Relaxed point defects in AgInS2 (I-42d)

Each is one defect in a periodic cell, named by the atoms that it adds and removes. Nearby atoms may have rearranged, and its site needn't be the most stable one. Unless it was free, the lattice is the bulk crystal's, which may come from another functional.

Ag in place of one In atom (Ag13In11S24, charge -2), relaxed in r2SCAN:
48
Lattice="2.9484 -8.8452 -5.6638 2.9484 8.8452 -5.6638 8.8452 -2.9484 5.6638" pbc="T T T"
Ag 5.874 0.013 -11.274
Ag 5.945 -2.948 -8.483
In 8.81 -0.079 -8.497
Ag 5.861 2.944 -8.491
S 4.412 -4.49 -7.088
S 7.369 -1.411 -7.128
S 4.42 1.436 -7.11
In 5.913 -5.884 -5.673
Ag 8.768 -2.92 -5.723
In 11.734 0.007 -5.669
Ag 2.986 2.898 -5.695
In 5.912 5.845 -5.664
Ag 2.98 -2.917 -5.619
Ag 5.894 0.007 -5.641
Ag 8.844 2.907 -5.587
S 4.516 -7.358 -4.26
S 10.351 -1.495 -4.284
S 7.289 -4.414 -4.238
S 13.179 -4.427 -4.219
S 4.454 -1.485 -4.213
S 7.357 1.462 -4.208
S 4.51 4.389 -4.243
In 5.818 -2.922 -2.861
In 5.985 2.904 -2.874
Ag 8.844 -5.881 -2.828
In 11.827 -2.86 -2.807
Ag 2.945 -0.055 -2.814
Ag 8.859 0.008 -2.828
In 11.798 2.935 -2.815
Ag 8.826 5.892 -2.83
S 7.359 -7.445 -1.462
S 10.303 -10.239 -1.41
S 4.441 -4.4 -1.401
S 10.335 -4.346 -1.438
S 1.449 -1.564 -1.365
S 7.384 -1.582 -1.424
S 4.418 1.57 -1.441
S 10.329 1.553 -1.378
S 7.365 4.369 -1.387
Ag 5.915 0.018 -0.06
In 8.868 -2.96 -0.013
In 8.848 2.977 0.002
S 10.217 -7.361 1.382
S 7.465 -4.416 1.429
S 4.384 -1.477 1.357
S 10.246 -1.479 1.433
S 7.441 1.473 1.406
In 8.841 -0.001 2.834

Ag in place of one In atom (Ag13In11S24, charge -1, atomic moments summing to 0.8 μB), relaxed in r2SCAN:
48
Lattice="2.9484 -8.8452 -5.6638 2.9484 8.8452 -5.6638 8.8452 -2.9484 5.6638" pbc="T T T"
Ag 5.882 0.015 -11.282
Ag 5.952 -2.961 -8.495
In 8.827 -0.047 -8.51
Ag 5.848 2.937 -8.487
S 4.417 -4.483 -7.083
S 7.346 -1.384 -7.141
S 4.442 1.394 -7.099
In 5.912 -5.884 -5.671
Ag 8.76 -2.895 -5.737
In 11.754 -0.001 -5.674
Ag 2.996 2.894 -5.711
In 5.912 5.861 -5.665
Ag 2.973 -2.928 -5.613
Ag 5.904 0.005 -5.638
Ag 8.831 2.916 -5.607
S 4.506 -7.35 -4.253
S 10.355 -1.491 -4.27
S 7.292 -4.397 -4.245
S 13.195 -4.434 -4.229
S 4.449 -1.476 -4.222
S 7.347 1.478 -4.213
S 4.513 4.382 -4.247
In 5.829 -2.912 -2.854
Ag 8.833 -5.877 -2.834
In 11.812 -2.909 -2.817
Ag 2.945 -0.053 -2.816
Ag 8.845 0.018 -2.841
In 5.966 2.907 -2.839
In 11.801 2.942 -2.816
Ag 8.833 5.886 -2.836
S 10.31 -10.247 -1.415
S 7.363 -7.442 -1.445
S 4.436 -4.393 -1.409
S 10.328 -4.359 -1.426
S 1.453 -1.559 -1.37
S 7.387 -1.569 -1.424
S 10.329 1.535 -1.389
S 4.413 1.556 -1.43
S 7.362 4.382 -1.382
In 8.865 -2.955 -0.005
Ag 5.912 0.009 -0.048
In 8.842 2.965 0.011
S 10.229 -7.378 1.404
S 7.461 -4.426 1.421
S 4.378 -1.479 1.376
S 10.259 -1.473 1.426
S 7.435 1.471 1.412
In 8.846 0.001 2.837

In in place of one S atom (Ag12In13S23, charge +1), loosely relaxed in r2SCAN:
48
Lattice="2.9484 -8.8452 -5.6638 2.9484 8.8452 -5.6638 8.8452 -2.9484 5.6638" pbc="T T T"
Ag 6.158 -2.779 -8.633
In 8.682 -0.231 -8.303
Ag 5.555 3.183 -8.202
S 4.415 -4.196 -7.38
S 4.53 1.252 -7.103
S 7.415 -1.677 -6.761
In 5.701 -5.638 -5.86
Ag 3.052 2.87 -5.753
Ag 3.025 -2.919 -5.713
In 11.759 0.033 -5.63
Ag 9.055 -3.177 -5.476
In 5.954 -0.109 -5.545
In 4.176 -7.393 -4.273
S 13.215 -4.447 -4.282
S 4.523 4.388 -4.309
S 7.238 -4.478 -4.243
S 4.42 -1.465 -4.164
S 10.425 -1.462 -4.187
S 7.32 1.479 -4.233
Ag 8.812 -5.918 -2.836
In 5.904 -2.954 -2.846
In 11.784 -3.016 -2.839
Ag 8.829 0.009 -2.789
Ag 2.987 0.15 -2.789
In 5.912 2.958 -2.82
S 7.356 -7.524 -1.457
S 7.468 4.354 -1.466
S 10.396 -10.09 -1.421
S 4.451 -4.395 -1.408
S 10.284 -4.37 -1.432
S 1.552 -1.504 -1.399
S 7.327 -1.522 -1.402
S 10.409 1.521 -1.444
S 4.391 1.675 -1.361
Ag 11.45 5.678 -0.379
In 8.866 2.884 -0.056
Ag 5.976 -5.972 -0.013
In 3.024 -2.947 0.045
In 8.843 -2.919 -0.027
Ag 5.784 -0.02 -0.026
S 7.383 1.485 1.327
S 10.293 -7.311 1.371
S 7.455 -4.412 1.404
S 10.275 -1.445 1.365
S 4.369 -1.492 1.507
In 8.897 0.116 2.707
In 8.882 -5.843 2.829
Ag 6.035 -2.886 2.881

In in place of one S atom (Ag12In13S23, charge +3), loosely relaxed in r2SCAN:
48
Lattice="2.9484 -8.8452 -5.6638 2.9484 8.8452 -5.6638 8.8452 -2.9484 5.6638" pbc="T T T"
Ag 5.81 -3.316 -8.507
Ag 5.505 3.228 -8.097
In 9.374 -0.786 -7.772
S 7.176 -1.578 -7.152
S 4.426 1.287 -7.1
S 4.173 -4.434 -6.949
In 6.323 -5.173 -6.174
Ag 8.908 -2.796 -5.708
In 5.88 5.723 -5.717
In 5.907 -0.026 -5.633
In 5.168 -8.206 -5.232
S 10.507 -1.475 -4.28
S 7.463 1.359 -4.321
S 4.523 4.288 -4.265
S 13.222 -4.579 -4.188
S 7.415 -4.329 -4.2
S 4.468 -1.392 -4.161
In 6.103 2.862 -2.974
In 11.686 3.007 -2.876
Ag 8.779 -5.999 -2.829
In 11.787 -3.052 -2.849
In 5.887 -2.895 -2.827
Ag 8.928 -0.124 -2.806
Ag 2.918 0.072 -2.705
S 10.303 -10.172 -1.463
S 10.19 -4.351 -1.486
S 4.457 1.672 -1.455
S 7.401 -7.546 -1.357
S 4.496 -4.428 -1.442
S 1.482 -1.566 -1.378
S 7.336 -1.489 -1.4
S 10.326 1.531 -1.45
S 7.37 4.356 -1.449
Ag 11.292 5.616 -0.306
Ag 11.805 -0.041 -0.111
Ag 5.992 -5.894 0.026
In 8.829 -2.896 -0.017
Ag 5.926 0.08 -0.022
In 8.834 2.905 -0.034
In 9.019 -8.75 0.13
Ag 11.712 -5.578 0.052
S 4.213 -1.38 1.268
S 7.369 -4.309 1.43
S 10.306 -1.476 1.398
S 7.42 1.487 1.411
S 10.337 -7.205 1.467
In 8.875 -0.004 2.733
Ag 5.801 -2.811 2.845

In in place of one S atom (Ag12In13S23, charge -1), loosely relaxed in r2SCAN:
48
Lattice="2.9484 -8.8452 -5.6638 2.9484 8.8452 -5.6638 8.8452 -2.9484 5.6638" pbc="T T T"
Ag 6.14 -2.816 -8.514
Ag 5.369 3.2 -8.029
S 4.52 -4.337 -7.276
S 7.545 -1.535 -6.895
S 4.41 1.23 -6.89
Ag 3.091 -2.966 -5.735
Ag 2.983 2.991 -5.69
In 5.69 -5.932 -5.575
In 6.029 -0.156 -5.58
Ag 9.042 -3.059 -5.512
S 13.201 -4.536 -4.279
S 7.349 -4.445 -4.261
S 7.359 1.473 -4.258
S 4.553 4.434 -4.311
In 3.638 -7.365 -4.232
S 4.501 -1.503 -4.166
S 10.527 -1.474 -4.192
In 5.965 -3.016 -2.85
In 5.914 2.936 -2.855
In 5.736 -8.691 -2.848
Ag 8.809 -5.927 -2.803
In 11.873 -3.023 -2.831
Ag 8.861 -0.041 -2.845
Ag 3.038 0.112 -2.798
S 10.305 -10.159 -1.599
S 10.365 1.552 -1.476
S 7.44 4.336 -1.464
S 7.463 -7.502 -1.356
S 4.44 -4.411 -1.429
S 10.347 -4.383 -1.425
S 1.522 -1.489 -1.439
S 7.375 -1.545 -1.415
S 4.442 1.655 -1.4
Ag 11.391 5.634 -0.414
Ag 5.806 -0.016 -0.062
In 8.963 -8.839 0.029
Ag 5.991 -5.94 -0.032
In 3.031 -2.911 -0.006
In 8.904 -2.921 -0.04
In 8.816 2.869 -0.039
S 10.308 -7.25 1.426
S 7.451 -4.363 1.375
S 4.329 -1.435 1.422
S 10.29 -1.446 1.387
S 7.387 1.448 1.352
In 8.844 -5.806 2.803
Ag 5.845 -2.917 2.768
In 8.924 0.118 2.764

In in place of one S atom (Ag12In13S23, charge +2, atomic moments summing to 0.6 μB), relaxed in r2SCAN:
48
Lattice="2.9484 -8.8452 -5.6638 2.9484 8.8452 -5.6638 8.8452 -2.9484 5.6638" pbc="T T T"
Ag 6.059 -2.869 -8.582
In 8.844 -0.235 -8.282
Ag 5.555 3.191 -8.21
S 4.39 -4.295 -7.264
S 4.528 1.263 -7.124
S 7.392 -1.605 -6.865
In 5.868 -5.645 -5.87
Ag 3.057 2.872 -5.772
Ag 2.984 -2.882 -5.715
In 11.773 0.03 -5.622
In 5.928 5.884 -5.62
Ag 8.984 -3.119 -5.536
In 5.948 -0.074 -5.545
S 13.218 -4.465 -4.253
S 4.505 4.376 -4.284
In 4.084 -7.395 -4.25
S 7.253 -4.441 -4.225
S 4.429 -1.461 -4.192
S 10.41 -1.465 -4.216
S 7.341 1.474 -4.229
Ag 8.82 -5.915 -2.861
In 11.768 -3.008 -2.849
In 5.876 -2.924 -2.821
Ag 8.849 0.001 -2.785
Ag 2.969 0.121 -2.815
In 5.937 2.957 -2.829
S 10.394 -10.111 -1.413
S 7.371 -7.473 -1.438
S 4.439 -4.389 -1.402
S 10.277 -4.367 -1.447
S 1.542 -1.499 -1.398
S 7.338 -1.515 -1.408
S 10.406 1.523 -1.442
S 4.413 1.619 -1.382
S 7.451 4.366 -1.449
Ag 11.447 5.665 -0.346
In 8.869 2.885 -0.058
Ag 5.953 -5.94 0.009
In 8.843 -2.92 -0.032
Ag 5.827 -0.013 -0.012
S 10.291 -1.45 1.35
S 7.404 1.489 1.348
S 10.296 -7.307 1.369
S 7.454 -4.405 1.402
S 4.384 -1.497 1.473
In 8.897 0.074 2.697
In 8.871 -5.842 2.83
Ag 6.03 -2.899 2.876

In in place of one Ag atom (Ag11In13S24, charge +2), relaxed in r2SCAN:
48
Lattice="2.9484 -8.8452 -5.6638 2.9484 8.8452 -5.6638 8.8452 -2.9484 5.6638" pbc="T T T"
Ag 5.911 -2.961 -8.476
In 8.858 -0.088 -8.431
S 4.392 -4.461 -7.085
S 7.338 -1.43 -7.051
S 4.458 1.422 -7.087
In 5.926 -5.851 -5.747
Ag 2.947 -2.911 -5.653
Ag 8.791 -2.997 -5.626
In 5.889 0.008 -5.632
In 11.742 0.03 -5.61
Ag 2.976 2.917 -5.649
In 5.942 5.858 -5.592
S 4.471 -7.413 -4.278
S 13.215 -4.382 -4.279
S 10.356 -1.495 -4.271
S 7.32 1.483 -4.256
S 7.255 -4.462 -4.218
S 4.467 -1.465 -4.239
S 4.474 4.421 -4.24
In 11.711 2.924 -2.895
Ag 2.934 -5.872 -2.834
Ag 8.841 -5.888 -2.829
In 5.883 -2.924 -2.831
In 11.762 -2.868 -2.782
Ag 2.957 0.001 -2.816
Ag 8.835 -0.003 -2.83
In 5.902 2.935 -2.848
Ag 8.819 5.875 -2.834
S 10.335 -4.364 -1.452
S 10.363 -10.262 -1.404
S 7.375 -7.449 -1.443
S 4.393 -4.34 -1.436
S 1.428 -1.528 -1.389
S 7.368 -1.533 -1.424
S 4.43 1.532 -1.419
S 10.345 1.51 -1.415
S 7.349 4.366 -1.411
In 8.817 2.907 -0.084
Ag 5.888 -5.887 -0.018
In 8.844 -2.955 -0.049
Ag 5.942 0.032 -0.003
In 11.788 5.898 -0.002
S 10.255 -7.347 1.407
S 7.417 -4.398 1.387
S 10.276 -1.52 1.39
S 4.388 -1.446 1.409
S 7.465 1.496 1.433
In 8.938 0.019 2.747

In in place of one Ag atom (Ag11In13S24, charge +1, atomic moments summing to 0.7 μB), relaxed in r2SCAN:
48
Lattice="2.9484 -8.8452 -5.6638 2.9484 8.8452 -5.6638 8.8452 -2.9484 5.6638" pbc="T T T"
Ag 5.919 -2.959 -8.484
In 8.866 -0.047 -8.444
S 4.412 -4.474 -7.084
S 7.357 -1.419 -7.064
S 4.442 1.414 -7.084
In 5.93 -5.852 -5.706
Ag 2.955 -2.926 -5.662
Ag 2.966 2.931 -5.655
Ag 8.821 -2.969 -5.644
In 5.892 0.001 -5.645
In 11.748 0.034 -5.646
In 5.951 5.846 -5.632
S 10.373 -1.478 -4.258
S 4.508 -7.374 -4.248
S 7.293 -4.425 -4.227
S 13.164 -4.436 -4.228
S 4.475 -1.468 -4.242
S 7.309 1.479 -4.25
S 4.483 4.423 -4.248
In 11.754 2.918 -2.884
Ag 2.924 -5.883 -2.841
Ag 8.844 -5.888 -2.833
In 5.888 -2.934 -2.832
In 11.753 -2.902 -2.783
Ag 2.955 0.013 -2.825
Ag 8.841 0.004 -2.832
In 5.895 2.938 -2.841
Ag 8.826 5.884 -2.832
S 10.316 -10.21 -1.444
S 7.363 -7.419 -1.426
S 4.424 -4.371 -1.442
S 10.315 -4.364 -1.419
S 1.492 -1.578 -1.426
S 7.368 -1.536 -1.421
S 4.423 1.538 -1.416
S 10.336 1.528 -1.414
S 7.353 4.367 -1.421
In 8.801 2.912 -0.055
Ag 5.889 -5.89 -0.002
In 8.832 -2.956 -0.023
Ag 5.911 0.006 -0.006
In 11.779 5.887 -0.014
S 10.26 -7.368 1.392
S 7.422 -4.411 1.413
S 4.363 -1.465 1.414
S 10.264 -1.498 1.396
S 7.424 1.479 1.414
In 8.9 0.033 2.761

One Ag vacancy (Ag23In24S48, charge -1), relaxed in r2SCAN:
95
Lattice="-8.8452 -8.8452 -5.6638 8.8452 -8.8452 -5.6638 5.8968 -5.8968 11.3275" pbc="T T T"
S 1.488 -16.315 -10.03
Ag 0.061 -14.817 -8.582
S 1.481 -19.099 -7.098
S -4.43 -13.191 -7.071
S 1.464 -13.212 -7.113
In 0.004 -17.69 -5.698
Ag 2.95 -14.735 -5.677
In -5.93 -11.752 -5.699
In 0.003 -11.805 -5.686
In 5.942 -11.763 -5.641
S 7.357 -10.226 -4.365
S 1.403 -16.218 -4.256
S -1.403 -13.272 -4.257
S 4.502 -13.264 -4.26
S 1.405 -10.328 -4.26
S -1.405 -7.375 -4.258
S 4.498 -19.177 -4.238
S -4.49 -10.331 -4.247
S 4.49 -7.36 -4.246
Ag 8.786 -11.718 -2.913
In 5.938 -8.872 -2.897
In -5.934 -8.817 -2.895
Ag 2.953 -17.692 -2.835
In -0.004 -14.75 -2.836
In 5.9 -14.73 -2.833
Ag -2.951 -11.798 -2.838
Ag 2.957 -11.798 -2.835
In -0.001 -8.851 -2.842
Ag -2.959 -5.898 -2.839
Ag 2.949 -5.89 -2.835
S -1.48 -16.141 -1.41
S 4.424 -16.138 -1.412
S 1.468 -13.337 -1.417
S 7.394 -13.325 -1.434
S -1.475 -10.249 -1.418
S 4.443 -10.244 -1.438
S -4.438 -7.452 -1.433
S 1.468 -7.441 -1.421
S 7.37 -7.438 -1.438
S -1.485 -4.36 -1.428
S 4.516 -22.093 -1.305
Ag 0.001 -17.683 0.009
Ag 5.897 -17.699 0.004
In 2.938 -14.744 0.007
In 8.859 -14.729 0.001
Ag -0.013 -11.796 0.011
Ag 5.904 -11.796 -0.012
Ag 11.785 -11.786 -0.004
In -2.968 -8.85 -0.005
In 2.964 -8.848 -0.023
Ag -0.001 -5.884 0.002
Ag 5.901 -5.907 -0.018
S 4.351 -19.174 1.419
S 1.529 -16.198 1.438
S 7.451 -16.212 1.41
S -1.545 -13.261 1.434
S 4.352 -13.261 1.411
S 10.268 -13.275 1.438
S 1.553 -10.311 1.403
S 7.452 -10.315 1.408
S -1.554 -7.372 1.409
S 4.352 -7.371 1.411
S 1.544 -4.407 1.418
In 2.941 -17.706 2.82
In 8.863 -17.692 2.829
Ag 5.898 -14.742 2.828
In 2.935 -11.796 2.838
In 8.859 -11.783 2.833
Ag 0.004 -8.839 2.827
Ag 5.899 -8.843 2.826
In 2.949 -5.879 2.82
Ag -0.078 -14.8 2.912
Ag 11.864 -14.683 2.917
In -2.982 -11.825 2.888
S 4.417 -16.29 4.24
S 10.331 -16.291 4.24
S 1.458 -13.196 4.237
S 7.372 -13.189 4.246
S -1.466 -10.38 4.236
S 4.424 -10.389 4.244
S 1.484 -7.295 4.244
S 10.326 -10.387 4.261
S 4.429 -4.494 4.256
In 11.826 -11.832 5.635
Ag 2.932 -14.741 5.655
Ag 8.858 -14.744 5.657
In -0.049 -11.825 5.687
In 5.903 -11.781 5.672
Ag 2.953 -8.841 5.671
In 5.893 -5.893 5.695
S 1.394 -10.33 7.06
S 7.293 -10.302 7.093
S 4.484 -7.374 7.094
In 5.922 -8.807 8.548
S 7.271 -7.389 10.02
